Relaxed structures from a DFT study of Re on Mo's site at the 1/2⟨111⟩ screw dislocation in Mo (Im-3m)

They can include metastable forms and reference structures, such as a clean host or a free molecule. Learned potentials proposed many of the starting structures, and made any amorphous part.

The defect in the dipole's cell (Mo692Re), relaxed in PBEsol with the first 510 atoms held:
693
Lattice="26.8772 -24.396 1.3538 26.8772 24.396 -1.3538 0 0 8.1315" pbc="T T T"
Mo 27.551 21.079 -1.038
Mo 37.763 12.198 -0.619
Mo 14.741 12.197 -0.55
Mo 18.612 9.994 -0.378
Mo 33.944 9.976 -0.445
Mo 18.611 14.401 -0.379
Mo 33.944 14.419 -0.445
Mo 18.619 5.584 -0.28
Mo 22.465 7.778 -0.258
Mo 30.125 7.75 -0.296
Mo 26.304 9.98 -0.275
Mo 22.466 12.197 -0.3
Mo 30.128 12.197 -0.337
Mo 26.304 14.414 -0.275
Mo 22.464 16.616 -0.258
Mo 30.125 16.645 -0.294
Mo 30.104 3.303 -0.164
Mo 26.291 5.543 -0.197
Mo 26.291 18.851 -0.195
Mo 30.104 21.093 -0.162
Mo 18.591 1.157 -0.052
Mo 9.552 3.385 -0.087
Mo 22.445 3.35 -0.132
Mo 44.13 5.527 -0.096
Mo 26.25 1.105 -0.048
Mo 26.25 23.29 -0.046
Mo 40.315 3.336 0.076
Mo 9.573 7.785 0.066
Mo 33.864 -3.379 0.217
Mo 18.54 -3.298 0.217
Mo 37.721 -1.165 0.218
Mo 14.756 -1.093 0.219
Mo 40.31 7.77 0.152
Mo 46.767 -3.369 0.291
Mo 13.46 5.582 0.335
Mo 13.452 9.99 0.295
Mo 36.489 9.981 0.348
Mo 36.489 14.414 0.348
Mo 42.921 -1.168 0.367
Mo 4.481 -1.073 0.375
Mo 50.574 -1.123 0.409
Mo 36.49 5.544 0.408
Mo 14.707 -5.544 0.492
Mo 46.715 1.072 0.525
Mo 8.275 1.167 0.533
Mo 17.328 7.789 0.514
Mo 32.672 7.75 0.537
Mo 17.321 12.197 0.467
Mo 32.672 12.197 0.495
Mo 32.671 16.646 0.538
Mo 37.745 -9.991 0.606
Mo 37.737 -5.582 0.565
Mo 21.183 9.991 0.593
Mo 28.854 9.975 0.601
Mo 25.027 12.197 0.622
Mo 21.183 14.403 0.593
Mo 28.854 14.42 0.602
Mo 10.887 -7.77 0.749
Mo 36.44 1.092 0.681
Mo 13.476 1.164 0.683
Mo 32.656 3.297 0.683
Mo 17.332 3.379 0.684
Mo 28.844 5.531 0.683
Mo 21.181 5.573 0.682
Mo 25.023 7.767 0.661
Mo 25.022 16.627 0.661
Mo 21.18 18.821 0.681
Mo 28.843 18.864 0.685
Mo 41.624 -7.786 0.834
Mo 10.882 -3.336 0.824
Mo 28.804 1.088 0.845
Mo 24.998 3.333 0.777
Mo 42.866 3.307 0.773
Mo 8.274 5.585 0.841
Mo 24.997 21.062 0.779
Mo 24.946 -1.106 0.948
Mo 21.143 1.14 0.86
Mo 42.856 7.758 0.922
Mo 7.066 -5.528 0.996
Mo 41.644 -3.385 0.987
Mo 32.605 -1.158 0.952
Mo 17.288 -1.068 1.019
Mo 45.495 -5.585 1.072
Mo 39.037 1.108 1.125
Mo 12.16 3.405 1.129
Mo 39.036 5.555 1.128
Mo 12.16 7.783 1.13
Mo 39.037 9.986 1.128
Mo 49.321 -3.351 1.222
Mo 7.031 -1.067 1.238
Mo 17.254 -5.528 1.26
Mo 36.428 -3.385 1.264
Mo 45.468 -1.158 1.301
Mo 35.217 7.758 1.334
Mo 16.033 9.992 1.327
Mo 35.216 12.198 1.302
Mo 16.033 14.403 1.326
Mo 35.217 16.638 1.335
Mo 36.449 -7.785 1.418
Mo 13.438 -3.337 1.432
Mo 3.176 1.141 1.397
Mo 49.269 1.088 1.41
Mo 16.046 5.584 1.418
Mo 31.4 9.973 1.448
Mo 31.4 14.422 1.449
Mo 13.434 -12.198 1.52
Mo 13.433 -7.771 1.506
Mo 35.207 3.307 1.482
Mo 31.394 5.524 1.536
Mo 19.9 7.787 1.502
Mo 23.747 9.985 1.53
Mo 19.897 12.197 1.456
Mo 27.58 12.197 1.513
Mo 23.747 14.409 1.53
Mo 19.899 16.607 1.502
Mo 31.394 18.871 1.538
Mo 40.328 -9.991 1.648
Mo 41.633 1.091 1.572
Mo 10.846 1.166 1.581
Mo 45.417 3.297 1.571
Mo 6.988 3.379 1.576
Mo 19.891 3.368 1.649
Mo 23.737 5.558 1.61
Mo 27.576 7.757 1.552
Mo 27.576 16.637 1.553
Mo 23.736 18.836 1.611
Mo 40.336 -5.583 1.687
Mo 31.358 1.073 1.729
Mo 16.045 1.166 1.726
Mo 27.551 3.316 1.671
Mo 27.551 21.079 1.672
Mo 27.5 -23.273 1.845
Mo 9.613 -5.544 1.763
Mo 27.5 -1.123 1.845
Mo 23.697 1.122 1.766
Mo 41.583 5.543 1.848
Mo 44.204 -7.79 1.866
Mo 35.151 -1.167 1.885
Mo 19.838 -1.074 1.882
Mo 10.861 5.582 1.923
Mo 41.585 9.981 1.909
Mo 44.208 -3.379 2.035
Mo 5.78 -3.297 2.04
Mo 40.35 -1.167 2.029
Mo 9.564 -1.092 2.039
Mo 15.989 -3.308 2.129
Mo 37.763 7.77 2.105
Mo 37.763 12.198 2.091
Mo 35.15 -5.585 2.193
Mo 1.927 -1.089 2.201
Mo 48.02 -1.142 2.214
Mo 37.759 3.336 2.178
Mo 14.747 7.785 2.193
Mo 14.741 12.197 2.161
Mo 15.98 -7.759 2.277
Mo 51.823 1.105 2.303
Mo 5.729 1.157 2.31
Mo 14.768 3.384 2.347
Mo 18.612 9.994 2.332
Mo 33.944 9.976 2.265
Mo 18.611 14.401 2.332
Mo 33.944 14.419 2.266
Mo 44.165 1.067 2.373
Mo 33.943 5.527 2.351
Mo 18.619 5.584 2.431
Mo 30.125 7.75 2.415
Mo 26.304 9.98 2.436
Mo 22.466 12.197 2.411
Mo 30.128 12.197 2.373
Mo 26.304 14.414 2.436
Mo 30.125 16.645 2.417
Mo 39.037 -12.198 2.483
Mo 12.16 -9.986 2.483
Mo 39.036 -7.784 2.481
Mo 12.16 -5.555 2.483
Mo 39.037 -3.406 2.482
Mo 12.159 -1.109 2.486
Mo 30.104 3.303 2.546
Mo 26.291 5.543 2.514
Mo 22.465 7.778 2.452
Mo 22.464 16.616 2.452
Mo 26.291 18.851 2.515
Mo 30.104 21.093 2.549
Mo 33.908 1.067 2.592
Mo 9.552 3.385 2.624
Mo 22.445 3.35 2.579
Mo 44.13 5.527 2.615
Mo 26.25 1.105 2.663
Mo 18.591 1.157 2.659
Mo 26.25 23.29 2.665
Mo 42.922 -5.586 2.769
Mo 8.331 -3.307 2.838
Mo 22.392 -1.089 2.766
Mo 30.053 -1.141 2.751
Mo 40.315 3.336 2.786
Mo 9.573 7.785 2.777
Mo 33.864 -3.379 2.928
Mo 18.54 -3.298 2.928
Mo 37.721 -1.165 2.929
Mo 14.756 -1.093 2.93
Mo 40.31 7.77 2.862
Mo 46.767 -3.369 3.001
Mo 13.46 5.582 3.046
Mo 13.452 9.99 3.005
Mo 42.921 -1.168 3.078
Mo 4.481 -1.073 3.086
Mo 50.574 -1.123 3.12
Mo 36.49 5.544 3.118
Mo 36.489 9.981 3.058
Mo 36.489 14.414 3.059
Mo 14.707 -5.544 3.203
Mo 46.715 1.072 3.236
Mo 8.275 1.167 3.243
Mo 17.328 7.789 3.224
Mo 32.672 7.75 3.247
Mo 17.321 12.197 3.178
Mo 32.672 12.197 3.205
Mo 32.671 16.646 3.249
Mo 37.745 -14.406 3.317
Mo 14.708 -9.982 3.263
Mo 37.745 -9.991 3.316
Mo 37.737 -5.582 3.276
Mo 21.183 9.991 3.303
Mo 28.854 9.975 3.312
Mo 25.027 12.197 3.332
Mo 21.183 14.403 3.303
Mo 28.854 14.42 3.313
Mo 36.441 1.092 3.392
Mo 13.476 1.164 3.394
Mo 32.656 3.297 3.394
Mo 17.332 3.379 3.394
Mo 28.844 5.531 3.393
Mo 21.181 5.573 3.393
Mo 25.023 7.767 3.371
Mo 25.022 16.627 3.372
Mo 21.18 18.821 3.392
Mo 28.844 18.864 3.396
Mo 10.887 -7.77 3.459
Mo 41.624 -7.786 3.545
Mo 10.882 -3.336 3.535
Mo 24.998 3.333 3.488
Mo 42.866 3.307 3.483
Mo 24.997 21.062 3.489
Mo 21.143 1.14 3.571
Mo 28.804 1.088 3.556
Mo 8.274 5.585 3.552
Mo 42.856 7.758 3.633
Mo 7.066 -5.528 3.707
Mo 41.644 -3.385 3.697
Mo 32.605 -1.158 3.663
Mo 17.288 -1.068 3.73
Mo 24.946 -1.106 3.658
Mo 45.495 -5.585 3.782
Mo 39.037 1.108 3.835
Mo 12.16 3.405 3.839
Mo 39.036 5.555 3.839
Mo 12.16 7.783 3.84
Mo 39.037 9.986 3.839
Mo 49.321 -3.351 3.932
Mo 7.031 -1.067 3.949
Mo 17.254 -5.528 3.97
Mo 36.429 -3.385 3.975
Mo 45.468 -1.158 4.011
Mo 35.217 7.758 4.045
Mo 16.033 9.992 4.037
Mo 35.216 12.198 4.013
Mo 16.033 14.403 4.036
Mo 35.217 16.638 4.045
Mo 36.449 -7.785 4.129
Mo 13.438 -3.337 4.143
Mo 3.176 1.141 4.108
Mo 49.269 1.088 4.12
Mo 16.046 5.584 4.129
Mo 13.434 -12.198 4.23
Mo 13.433 -7.771 4.217
Mo 35.207 3.307 4.193
Mo 31.394 5.524 4.246
Mo 19.9 7.787 4.213
Mo 23.747 9.985 4.24
Mo 31.4 9.973 4.158
Mo 19.897 12.197 4.166
Mo 27.58 12.197 4.223
Mo 23.747 14.409 4.24
Mo 31.4 14.422 4.159
Mo 19.899 16.607 4.212
Mo 31.394 18.871 4.248
Mo 41.633 1.091 4.283
Mo 10.846 1.166 4.292
Mo 45.417 3.297 4.281
Mo 6.988 3.379 4.286
Mo 23.737 5.558 4.321
Mo 27.576 7.757 4.262
Mo 27.576 16.637 4.264
Mo 23.736 18.836 4.321
Mo 40.328 -9.991 4.359
Mo 40.336 -5.583 4.398
Mo 31.358 1.073 4.439
Mo 16.045 1.166 4.437
Mo 27.551 3.316 4.381
Mo 19.891 3.368 4.359
Mo 27.551 21.079 4.383
Mo 9.613 -5.544 4.473
Mo 23.697 1.122 4.476
Mo 27.5 -23.273 4.556
Mo 44.204 -7.79 4.576
Mo 35.151 -1.167 4.596
Mo 19.838 -1.074 4.593
Mo 27.5 -1.123 4.556
Mo 41.583 5.543 4.558
Mo 10.861 5.582 4.634
Mo 41.585 9.981 4.619
Mo 44.209 -3.379 4.746
Mo 40.351 -1.167 4.739
Mo 9.564 -1.092 4.749
Mo 5.78 -3.298 4.751
Mo 15.989 -3.308 4.839
Mo 37.763 7.77 4.815
Mo 37.763 12.198 4.802
Mo 35.15 -5.585 4.903
Mo 1.927 -1.089 4.911
Mo 48.02 -1.142 4.924
Mo 37.759 3.336 4.889
Mo 14.747 7.785 4.903
Mo 14.741 12.197 4.871
Mo 15.98 -7.759 4.987
Mo 51.823 1.105 5.013
Mo 5.729 1.157 5.021
Mo 18.612 9.994 5.043
Mo 33.944 9.976 4.976
Mo 18.611 14.401 5.042
Mo 33.944 14.419 4.976
Mo 44.165 1.067 5.083
Mo 14.768 3.384 5.058
Mo 33.943 5.527 5.062
Mo 18.619 5.584 5.141
Mo 30.125 7.75 5.125
Mo 26.304 9.98 5.146
Mo 22.466 12.197 5.121
Mo 30.128 12.197 5.084
Mo 26.304 14.414 5.146
Mo 30.125 16.645 5.127
Mo 39.037 -12.198 5.193
Mo 12.16 -9.986 5.193
Mo 39.036 -7.784 5.192
Mo 12.16 -5.555 5.193
Mo 39.037 -3.406 5.193
Mo 12.159 -1.109 5.196
Mo 26.291 5.543 5.224
Mo 22.465 7.778 5.163
Mo 22.464 16.616 5.163
Mo 26.291 18.851 5.226
Mo 33.908 1.067 5.302
Mo 30.104 3.303 5.257
Mo 9.552 3.385 5.334
Mo 22.445 3.35 5.289
Mo 44.13 5.527 5.325
Mo 30.104 21.093 5.259
Mo 26.25 1.105 5.373
Mo 18.591 1.157 5.369
Mo 26.25 23.29 5.375
Mo 42.922 -5.586 5.48
Mo 8.331 -3.307 5.549
Mo 22.392 -1.089 5.476
Mo 30.053 -1.141 5.462
Mo 40.315 3.336 5.497
Mo 9.573 7.785 5.487
Mo 33.864 -3.379 5.638
Mo 18.54 -3.298 5.638
Mo 37.721 -1.164 5.639
Mo 14.756 -1.093 5.64
Mo 40.31 7.77 5.573
Mo 46.767 -3.369 5.712
Mo 13.452 9.99 5.716
Mo 42.921 -1.168 5.788
Mo 4.481 -1.073 5.796
Mo 50.574 -1.123 5.83
Mo 36.49 5.544 5.829
Mo 13.46 5.582 5.756
Mo 36.489 9.981 5.769
Mo 36.489 14.414 5.769
Mo 14.707 -5.544 5.913
Mo 46.715 1.072 5.946
Mo 17.328 7.789 5.935
Mo 17.321 12.197 5.888
Mo 32.672 12.197 5.916
Mo 37.745 -14.406 6.027
Mo 14.708 -9.982 5.973
Mo 37.745 -9.991 6.027
Mo 37.737 -5.582 5.986
Mo 8.275 1.167 5.954
Mo 32.672 7.75 5.958
Mo 21.183 9.991 6.014
Mo 28.854 9.975 6.022
Mo 25.027 12.197 6.043
Mo 21.183 14.403 6.014
Mo 28.854 14.42 6.024
Mo 32.671 16.646 5.96
Mo 36.44 1.092 6.102
Mo 13.476 1.164 6.105
Mo 32.656 3.297 6.104
Mo 17.332 3.379 6.105
Mo 28.844 5.531 6.104
Mo 21.181 5.573 6.103
Mo 25.023 7.767 6.082
Mo 25.022 16.627 6.083
Mo 21.18 18.821 6.103
Mo 28.844 18.864 6.107
Mo 10.887 -7.77 6.17
Mo 10.882 -3.336 6.245
Mo 24.998 3.333 6.198
Mo 42.866 3.307 6.194
Mo 24.997 21.062 6.2
Mo 41.624 -7.786 6.255
Mo 21.143 1.14 6.281
Mo 28.804 1.088 6.266
Mo 8.274 5.585 6.262
Mo 42.856 7.758 6.343
Mo 7.066 -5.528 6.417
Mo 41.644 -3.385 6.408
Mo 32.605 -1.158 6.374
Mo 17.288 -1.068 6.44
Mo 24.946 -1.106 6.369
Mo 45.495 -5.585 6.493
Mo 39.037 1.108 6.546
Mo 39.036 5.555 6.55
Mo 39.037 9.986 6.549
Mo 49.321 -3.351 6.643
Mo 12.16 3.405 6.55
Mo 12.16 7.783 6.551
Mo 17.254 -5.528 6.681
Mo 36.428 -3.385 6.685
Mo 45.468 -1.158 6.722
Mo 7.031 -1.067 6.659
Mo 16.033 9.992 6.748
Mo 35.216 12.198 6.724
Mo 16.033 14.403 6.747
Mo 36.449 -7.785 6.839
Mo 3.176 1.141 6.819
Mo 49.269 1.088 6.83
Mo 16.046 5.584 6.839
Mo 35.217 7.758 6.756
Mo 35.217 16.638 6.756
Mo 13.434 -12.198 6.941
Mo 13.433 -7.771 6.927
Mo 13.438 -3.337 6.854
Mo 35.207 3.307 6.903
Mo 19.9 7.787 6.924
Mo 31.4 9.973 6.869
Mo 19.897 12.197 6.877
Mo 27.58 12.197 6.934
Mo 31.4 14.422 6.87
Mo 19.899 16.607 6.923
Mo 41.633 1.091 6.994
Mo 10.846 1.166 7.003
Mo 45.417 3.297 6.992
Mo 6.988 3.379 6.997
Mo 31.394 5.524 6.957
Mo 23.737 5.558 7.032
Mo 27.576 7.757 6.973
Mo 23.747 9.985 6.951
Mo 23.747 14.409 6.951
Mo 27.576 16.637 6.974
Mo 23.736 18.836 7.032
Mo 31.394 18.871 6.959
Mo 40.328 -9.991 7.069
Mo 40.336 -5.583 7.108
Mo 31.358 1.073 7.149
Mo 16.045 1.166 7.148
Mo 27.551 3.316 7.092
Mo 19.891 3.368 7.07
Mo 9.613 -5.544 7.184
Mo 23.697 1.122 7.187
Mo 27.5 -23.273 7.266
Mo 44.204 -7.79 7.287
Mo 35.152 -1.167 7.306
Mo 19.838 -1.074 7.304
Mo 27.5 -1.123 7.266
Mo 41.583 5.543 7.269
Mo 10.861 5.582 7.345
Mo 41.585 9.981 7.329
Mo 40.351 -1.167 7.449
Mo 44.209 -3.379 7.457
Mo 5.78 -3.297 7.462
Mo 15.989 -3.308 7.55
Mo 9.564 -1.092 7.46
Mo 37.763 7.77 7.526
Mo 35.15 -5.585 7.614
Mo 1.927 -1.089 7.622
Mo 48.02 -1.142 7.634
Mo 37.759 3.336 7.599
Mo 14.747 7.785 7.614
Mo 15.98 -7.759 7.698
Mo 51.823 1.105 7.724
Mo 5.729 1.157 7.732
Mo 44.165 1.067 7.793
Mo 14.768 3.384 7.769
Mo 33.943 5.527 7.772
Mo 39.037 -12.198 7.903
Mo 12.16 -9.986 7.904
Mo 39.036 -7.784 7.902
Mo 12.16 -5.555 7.904
Mo 39.037 -3.406 7.904
Mo 12.159 -1.109 7.907
Mo 33.908 1.067 8.012
Mo 42.922 -5.586 8.191
Mo 22.392 -1.089 8.187
Mo 30.053 -1.141 8.172
Mo 8.33 -3.307 8.26
Mo 37.745 -14.406 8.737
Mo 14.708 -9.982 8.684
Mo 4.429 3.369 0.609
Mo 46.68 5.525 0.719
Mo 28.752 -3.351 1.032
Mo 24.906 -18.851 1.096
Mo 24.905 -5.545 1.097
Mo 21.092 -3.305 1.065
Mo 32.578 -18.811 1.182
Mo 21.072 -16.645 1.194
Mo 28.734 -16.62 1.156
Mo 24.897 -14.408 1.181
Mo 21.065 -12.198 1.236
Mo 28.723 -12.198 1.206
Mo 24.897 -9.988 1.181
Mo 21.072 -7.751 1.196
Mo 28.733 -7.776 1.156
Mo 32.578 -5.585 1.18
Mo 17.253 -14.42 1.345
Mo 32.584 -14.402 1.279
Mo 17.253 -9.977 1.345
Mo 32.584 -9.995 1.279
Mo 36.455 -12.198 1.45
Mo 23.646 -21.079 1.938
Mo 23.645 -3.318 1.94
Mo 27.46 -18.837 2
Mo 27.46 -5.56 2
Mo 31.306 -3.369 1.962
Mo 23.622 -16.636 2.06
Mo 31.297 -16.608 2.109
Mo 27.449 -14.409 2.083
Mo 23.618 -12.198 2.099
Mo 27.449 -9.987 2.083
Mo 23.622 -7.76 2.061
Mo 31.296 -7.788 2.109
Mo 19.803 -5.526 2.075
Mo 19.797 -14.423 2.162
Mo 31.298 -12.198 2.157
Mo 19.797 -9.974 2.163
Mo 35.163 -14.403 2.285
Mo 15.982 -12.198 2.309
Mo 35.163 -9.993 2.284
Mo 47.97 3.303 2.419
Mo 26.199 -21.062 2.832
Mo 26.198 -3.334 2.834
Mo 22.353 -18.865 2.926
Mo 30.017 -18.822 2.929
Mo 26.174 -16.626 2.95
Mo 30.016 -5.574 2.929
Mo 22.353 -5.532 2.928
Mo 22.344 -14.42 3.009
Mo 30.012 -14.404 3.018
Re 26.171 -12.198 2.99
Mo 22.344 -9.976 3.01
Mo 30.012 -9.993 3.018
Mo 26.174 -7.769 2.95
Mo 18.525 -16.647 3.072
Mo 33.869 -16.606 3.099
Mo 18.525 -12.198 3.116
Mo 33.876 -12.198 3.144
Mo 18.525 -7.751 3.074
Mo 33.868 -7.79 3.097
Mo 4.43 3.369 3.32
Mo 46.68 5.525 3.43
Mo 28.753 -21.045 3.743
Mo 28.752 -3.351 3.743
Mo 24.905 -18.852 3.806
Mo 24.905 -5.545 3.808
Mo 21.092 -3.305 3.776
Mo 32.578 -18.811 3.893
Mo 21.071 -16.646 3.905
Mo 28.731 -16.615 3.867
Mo 24.893 -14.414 3.885
Mo 21.071 -12.198 3.946
Mo 28.73 -12.198 3.91
Mo 24.893 -9.982 3.886
Mo 21.072 -7.751 3.907
Mo 28.731 -7.781 3.868
Mo 32.578 -5.585 3.891
Mo 32.585 -14.402 3.99
Mo 32.585 -9.994 3.99
Mo 17.253 -14.42 4.055
Mo 17.253 -9.977 4.056
Mo 36.455 -12.198 4.161
Mo 23.646 -21.079 4.649
Mo 27.46 -18.836 4.71
Mo 27.459 -5.56 4.711
Mo 31.306 -3.369 4.673
Mo 23.645 -3.317 4.651
Mo 23.619 -16.641 4.771
Mo 31.296 -16.607 4.82
Mo 27.445 -14.403 4.787
Mo 23.624 -12.198 4.804
Mo 27.445 -9.993 4.787
Mo 23.619 -7.755 4.772
Mo 31.296 -7.788 4.819
Mo 19.803 -5.526 4.786
Mo 19.797 -14.422 4.873
Mo 31.304 -12.198 4.868
Mo 19.798 -9.974 4.874
Mo 35.163 -14.403 4.996
Mo 15.981 -12.198 5.019
Mo 35.163 -9.993 4.995
Mo 47.97 3.303 5.129
Mo 26.199 -21.062 5.542
Mo 26.198 -3.334 5.544
Mo 22.354 -18.863 5.637
Mo 30.016 -18.821 5.639
Mo 30.015 -5.575 5.639
Mo 22.354 -5.533 5.639
Mo 26.173 -16.625 5.659
Mo 22.345 -14.42 5.718
Mo 30.012 -14.402 5.728
Mo 26.17 -12.198 5.694
Mo 22.345 -9.976 5.719
Mo 30.012 -9.994 5.728
Mo 26.173 -7.77 5.66
Mo 18.525 -16.647 5.783
Mo 33.869 -16.606 5.809
Mo 18.526 -12.198 5.826
Mo 18.525 -7.751 5.785
Mo 33.868 -7.79 5.807
Mo 33.874 -12.198 5.855
Mo 4.429 3.369 6.03
Mo 46.681 5.525 6.14
Mo 28.753 -21.045 6.454
Mo 24.906 -18.851 6.517
Mo 24.906 -5.545 6.519
Mo 28.752 -3.351 6.453
Mo 21.092 -3.305 6.486
Mo 32.578 -18.811 6.603
Mo 21.072 -16.645 6.616
Mo 28.73 -16.613 6.577
Mo 24.894 -14.413 6.597
Mo 28.729 -12.198 6.622
Mo 24.894 -9.983 6.597
Mo 21.072 -7.751 6.618
Mo 28.729 -7.783 6.577
Mo 32.577 -5.585 6.601
Mo 32.585 -14.402 6.701
Mo 21.073 -12.198 6.655
Mo 32.584 -9.994 6.701
Mo 17.254 -14.42 6.766
Mo 17.254 -9.977 6.766
Mo 36.455 -12.198 6.871
Mo 23.646 -21.079 7.359
Mo 27.46 -18.836 7.42
Mo 27.459 -5.56 7.421
Mo 31.305 -3.369 7.383
Mo 23.645 -3.318 7.361
Mo 23.623 -16.634 7.482
Mo 31.297 -16.607 7.529
Mo 27.448 -14.408 7.502
Mo 23.619 -12.198 7.519
Mo 27.448 -9.988 7.502
Mo 23.623 -7.762 7.484
Mo 31.296 -7.788 7.529
Mo 19.803 -5.526 7.496
Mo 19.797 -14.423 7.582
Mo 31.295 -12.198 7.579
Mo 19.798 -9.974 7.583
Mo 35.163 -14.403 7.706
Mo 15.981 -12.198 7.73
Mo 35.163 -9.993 7.705
Mo 47.97 3.303 7.84
Mo 26.199 -21.062 8.253
Mo 22.354 -18.864 8.347
Mo 30.016 -18.82 8.35
Mo 30.015 -5.576 8.349
Mo 22.353 -5.533 8.35
Mo 26.198 -3.334 8.255
Mo 26.175 -16.625 8.372
Mo 22.344 -14.418 8.431
Mo 30.011 -14.404 8.44
Mo 26.17 -12.198 8.417
Mo 22.344 -9.978 8.432
Mo 30.011 -9.992 8.44
Mo 26.175 -7.77 8.373
Mo 18.525 -16.646 8.493
Mo 33.869 -16.606 8.52
Mo 18.527 -12.198 8.537
Mo 18.525 -7.751 8.495
Mo 33.868 -7.79 8.518
Mo 33.874 -12.198 8.565
Mo 28.753 -21.045 9.164
